Relaxed structures: P42/mnm ZnF2(100) on Immm Rb2PtS2(011)

6 cells of ZnF2(100) on 4 of Rb2PtS2(011), with [001] along [11-1]; the film is strained by +4.2% and −3.2% in the plane and −0.5% along its normal. The learned potential PET-MAD placed the film on the substrate, for up to three pairs of terminations. DFT then relaxed up to 6 Å on each side of the interface, with the rest of the substrate held and the rest of the film rigid, and the same atoms of each slab alone.

The interface (96 F, 16 Pt, 32 Rb, 32 S and 48 Zn atoms), relaxed in r2SCAN+rVV10:
224
Lattice="1.8208 6.0955 0 -12.7452 6.0955 0 0 0 56" pbc="T T F"
Rb -0.003 1.667 7.087
Rb -9.106 7.762 7.087
Rb -5.465 7.762 7.087
Rb -1.823 7.762 7.087
S -9.109 4.385 7.592
S -5.467 4.385 7.592
S -1.826 4.385 7.592
S -10.929 10.48 7.592
Pt -10.931 5.28 8.824
Pt -7.289 5.28 8.824
Pt -3.648 5.28 8.824
Pt -0.006 5.28 8.824
S -0.006 0.124 10.032
S -9.11 6.22 10.032
S -5.468 6.22 10.032
S -1.827 6.22 10.032
Rb -5.466 2.886 10.65
Rb -1.824 2.886 10.65
Rb -10.928 8.981 10.65
Rb -7.287 8.981 10.65
Rb -10.924 5.963 12.852
Rb -7.283 5.963 12.852
Rb -3.642 5.963 12.852
Rb 0 5.963 12.852
S -3.641 2.629 13.424
S 0 2.629 13.424
S -9.104 8.724 13.424
S -5.462 8.725 13.424
Pt -5.462 3.538 14.65
Pt -1.821 3.538 14.65
Pt -10.924 9.634 14.65
Pt -7.283 9.634 14.65
S -7.283 4.448 15.877
S -3.642 4.448 15.877
S 0 4.448 15.877
S -9.104 10.543 15.877
Rb 0 1.114 16.448
Rb -9.104 7.21 16.448
Rb -5.462 7.21 16.448
Rb -1.821 7.21 16.448
Rb -5.462 4.194 18.685
Rb -1.821 4.194 18.685
Rb -10.924 10.289 18.685
Rb -7.283 10.289 18.685
S -10.925 6.955 19.257
S -7.283 6.955 19.257
S -3.641 6.955 19.257
S 0 6.955 19.257
Pt -3.641 1.769 20.483
Pt 0 1.769 20.483
Pt -9.104 7.865 20.483
Pt -5.462 7.865 20.483
S -5.462 2.679 21.71
S -1.821 2.679 21.71
S -10.924 8.774 21.71
S -7.283 8.774 21.71
Rb -10.924 5.44 22.282
Rb -7.283 5.44 22.282
Rb -3.641 5.441 22.282
Rb 0 5.441 22.282
Rb -0.012 2.439 24.521
Rb -9.103 8.547 24.48
Rb -5.456 8.511 24.538
Rb -3.635 2.403 24.579
S -9.097 5.206 25.049
S -5.441 5.165 25.135
S -10.943 11.288 25.088
S -1.83 5.157 25.18
Pt -10.922 6.128 26.265
Pt -7.283 6.107 26.297
Pt -3.645 6.074 26.395
Pt 0 6.084 26.362
S 0.03 0.93 27.513
S -9.108 7.065 27.457
S -1.809 6.947 27.637
S -5.501 6.968 27.585
Rb -10.912 9.747 28.105
Rb -7.304 9.811 28.078
Rb -5.501 3.56 28.192
Rb -1.826 3.631 28.361
F -4.069 4.505 30.38
F 0.188 3.512 30.462
F -8.828 5.355 30.461
F -8.025 8.627 30.545
F -3.485 7.811 30.587
F -0.901 0.472 30.661
Zn -3.352 6.046 31.419
Zn -7.975 6.891 31.396
Zn 0.245 1.832 31.505
Zn -4.156 2.938 31.635
Zn 1.166 4.91 31.597
Zn -6.94 9.935 31.667
F -11.839 6.18 32.325
F -1.822 7.193 32.337
F -10.97 9.228 32.321
F -2.756 4.214 32.402
F -7.309 5.209 32.383
F -6.383 8.178 32.359
F -4.644 6.182 32.916
F -9.234 7.184 32.909
F -1.024 2.142 32.985
F -5.557 3.176 32.991
F -0.115 5.139 33.044
F -8.323 10.235 33.006
Zn -1.519 3.886 33.928
Zn -6.047 4.923 33.899
Zn -10.613 5.912 33.886
Zn -0.585 6.926 33.889
Zn -5.117 7.937 33.873
Zn -9.701 8.937 33.867
F -7.427 3.61 34.746
F -11.063 7.674 34.747
F -10.171 10.713 34.74
F -2.883 2.588 34.755
F -1.945 5.66 34.788
F -6.476 6.668 34.781
F -1.021 0.561 35.29
F -0.129 3.601 35.316
F -4.66 4.625 35.29
F -9.222 5.641 35.285
F -3.754 7.67 35.284
F -8.321 8.675 35.285
Zn 0.321 1.856 36.208
Zn -4.231 2.872 36.208
Zn 1.231 4.904 36.208
Zn -3.321 5.92 36.208
Zn -7.872 6.936 36.208
Zn -6.962 9.983 36.208
F -2.899 4.183 37.139
F -7.45 5.199 37.139
F -12.002 6.215 37.139
F -1.988 7.231 37.139
F -6.54 8.246 37.139
F -11.092 9.262 37.139
F -1.079 2.153 37.605
F -5.63 3.169 37.605
F -0.168 5.201 37.605
F -4.72 6.216 37.605
F -9.272 7.232 37.605
F -8.362 10.28 37.605
Zn -1.5 3.888 38.537
Zn -6.052 4.904 38.537
Zn -10.604 5.92 38.537
Zn -0.59 6.936 38.537
Zn -5.142 7.952 38.537
Zn -9.693 8.968 38.537
F -2.83 2.576 39.47
F -7.382 3.592 39.47
F -1.92 5.623 39.47
F -6.472 6.639 39.47
F -11.024 7.655 39.47
F -10.113 10.703 39.47
F -1.009 0.543 39.933
F -0.099 3.591 39.933
F -4.65 4.607 39.933
F -9.202 5.623 39.933
F -3.74 7.655 39.933
F -8.292 8.671 39.933
Zn 0.321 1.856 40.867
Zn -4.231 2.872 40.867
Zn 1.231 4.904 40.867
Zn -3.321 5.92 40.867
Zn -7.872 6.936 40.867
Zn -6.962 9.983 40.867
F -2.899 4.183 41.798
F -7.45 5.199 41.798
F -12.002 6.215 41.798
F -1.988 7.231 41.798
F -6.54 8.246 41.798
F -11.092 9.262 41.798
F -1.079 2.153 42.264
F -5.63 3.169 42.264
F -0.168 5.201 42.264
F -4.72 6.216 42.264
F -9.272 7.232 42.264
F -8.362 10.28 42.264
Zn -1.5 3.888 43.196
Zn -6.052 4.904 43.196
Zn -10.604 5.92 43.196
Zn -0.59 6.936 43.196
Zn -5.142 7.952 43.196
Zn -9.693 8.968 43.196
F -2.853 2.588 44.099
F -7.405 3.604 44.099
F -1.942 5.636 44.099
F -6.494 6.652 44.099
F -11.046 7.668 44.099
F -10.136 10.715 44.099
F -1.032 0.565 44.621
F -0.121 3.613 44.621
F -4.673 4.629 44.621
F -9.225 5.645 44.621
F -3.763 7.677 44.621
F -8.315 8.693 44.621
Zn 0.326 1.856 45.525
Zn -4.226 2.872 45.525
Zn 1.236 4.904 45.525
Zn -3.316 5.92 45.525
Zn -7.867 6.936 45.525
Zn -6.957 9.984 45.525
F -2.84 4.152 46.403
F -7.392 5.167 46.403
F -11.944 6.183 46.403
F -1.93 7.199 46.403
F -6.481 8.215 46.403
F -11.033 9.231 46.403
F -0.947 2.138 47.02
F -5.499 3.154 47.02
F -0.036 5.186 47.02
F -4.588 6.202 47.02
F -9.14 7.218 47.02
F -8.23 10.265 47.02
Zn -1.565 3.848 47.899
Zn -6.116 4.864 47.899
Zn -10.668 5.88 47.899
Zn -0.654 6.896 47.899
Zn -5.206 7.912 47.899
Zn -9.758 8.928 47.899
F -2.575 2.454 48.853
F -7.127 3.47 48.853
F -1.665 5.502 48.853
F -6.217 6.518 48.853
F -10.769 7.534 48.853
F -9.858 10.582 48.853

The strained slab of P42/mnm ZnF2(100) alone (96 F and 48 Zn atoms), relaxed in r2SCAN+rVV10:
144
Lattice="1.8208 6.0955 0 -12.7452 6.0955 0 0 0 32" pbc="T T F"
F -0.759 0.425 6.865
F 0.152 3.473 6.865
F -4.401 4.489 6.866
F -8.953 5.503 6.865
F -3.49 7.536 6.865
F -8.043 8.551 6.865
Zn 0.247 1.82 7.817
Zn -4.305 2.837 7.818
Zn 1.158 4.868 7.818
Zn -3.394 5.884 7.818
Zn -7.946 6.898 7.818
Zn -7.037 9.946 7.818
F -2.745 4.176 8.672
F -7.296 5.191 8.672
F -11.849 6.209 8.673
F -1.835 7.225 8.672
F -6.387 8.24 8.673
F -10.939 9.256 8.673
F -1.012 2.124 9.313
F -5.564 3.14 9.314
F -0.1 5.172 9.314
F -4.652 6.187 9.315
F -9.205 7.204 9.314
F -8.294 10.25 9.315
Zn -1.498 3.894 10.184
Zn -6.05 4.91 10.185
Zn -10.602 5.925 10.184
Zn -0.588 6.942 10.185
Zn -5.139 7.957 10.185
Zn -9.692 8.973 10.185
F -2.863 2.606 11.076
F -7.413 3.621 11.077
F -1.951 5.654 11.076
F -6.503 6.67 11.077
F -11.055 7.685 11.077
F -10.145 10.733 11.076
F -1.038 0.564 11.61
F -0.128 3.612 11.609
F -4.679 4.628 11.609
F -9.233 5.644 11.61
F -3.769 7.676 11.61
F -8.321 8.691 11.609
Zn 0.32 1.862 12.507
Zn -4.232 2.878 12.507
Zn 1.23 4.91 12.507
Zn -3.322 5.926 12.507
Zn -7.874 6.941 12.507
Zn -6.963 9.989 12.507
F -2.9 4.189 13.438
F -7.452 5.205 13.438
F -12.004 6.22 13.438
F -1.989 7.236 13.438
F -6.541 8.252 13.438
F -11.093 9.268 13.438
F -1.08 2.159 13.905
F -5.632 3.175 13.905
F -0.17 5.207 13.905
F -4.721 6.222 13.905
F -9.273 7.238 13.905
F -8.363 10.286 13.905
Zn -1.501 3.894 14.836
Zn -6.053 4.91 14.836
Zn -10.605 5.926 14.836
Zn -0.591 6.942 14.836
Zn -5.143 7.958 14.836
Zn -9.695 8.974 14.836
F -2.832 2.582 15.769
F -7.383 3.598 15.769
F -1.921 5.629 15.769
F -6.473 6.645 15.769
F -11.025 7.661 15.769
F -10.115 10.709 15.769
F -1.01 0.549 16.232
F -0.1 3.597 16.232
F -4.652 4.613 16.232
F -9.204 5.629 16.232
F -3.741 7.66 16.232
F -8.293 8.676 16.232
Zn 0.32 1.862 17.166
Zn -4.232 2.878 17.166
Zn 1.23 4.91 17.166
Zn -3.322 5.926 17.166
Zn -7.874 6.941 17.166
Zn -6.963 9.989 17.166
F -2.9 4.189 18.097
F -7.452 5.205 18.097
F -12.004 6.22 18.097
F -1.989 7.236 18.097
F -6.541 8.252 18.097
F -11.093 9.268 18.097
F -1.08 2.159 18.564
F -5.632 3.175 18.564
F -0.17 5.207 18.564
F -4.721 6.222 18.564
F -9.273 7.238 18.564
F -8.363 10.286 18.564
Zn -1.501 3.894 19.495
Zn -6.053 4.91 19.495
Zn -10.605 5.926 19.495
Zn -0.591 6.942 19.495
Zn -5.143 7.958 19.495
Zn -9.695 8.974 19.495
F -2.854 2.594 20.398
F -7.406 3.61 20.398
F -1.944 5.642 20.398
F -6.496 6.658 20.398
F -11.047 7.674 20.398
F -10.137 10.721 20.398
F -1.033 0.571 20.921
F -0.123 3.619 20.921
F -4.675 4.635 20.921
F -9.226 5.651 20.921
F -3.764 7.683 20.921
F -8.316 8.699 20.921
Zn 0.325 1.862 21.824
Zn -4.227 2.878 21.824
Zn 1.235 4.91 21.824
Zn -3.317 5.926 21.824
Zn -7.869 6.942 21.824
Zn -6.958 9.99 21.824
F -2.841 4.157 22.703
F -7.393 5.173 22.703
F -11.945 6.189 22.703
F -1.931 7.205 22.703
F -6.483 8.221 22.703
F -11.035 9.237 22.703
F -0.948 2.144 23.319
F -5.5 3.16 23.319
F -0.038 5.192 23.319
F -4.59 6.208 23.319
F -9.141 7.224 23.319
F -8.231 10.271 23.319
Zn -1.566 3.854 24.198
Zn -6.118 4.87 24.198
Zn -10.67 5.886 24.198
Zn -0.656 6.902 24.198
Zn -5.207 7.918 24.198
Zn -9.759 8.934 24.198
F -2.577 2.46 25.152
F -7.129 3.476 25.152
F -1.666 5.508 25.152
F -6.218 6.524 25.152
F -10.77 7.54 25.152
F -9.86 10.588 25.152
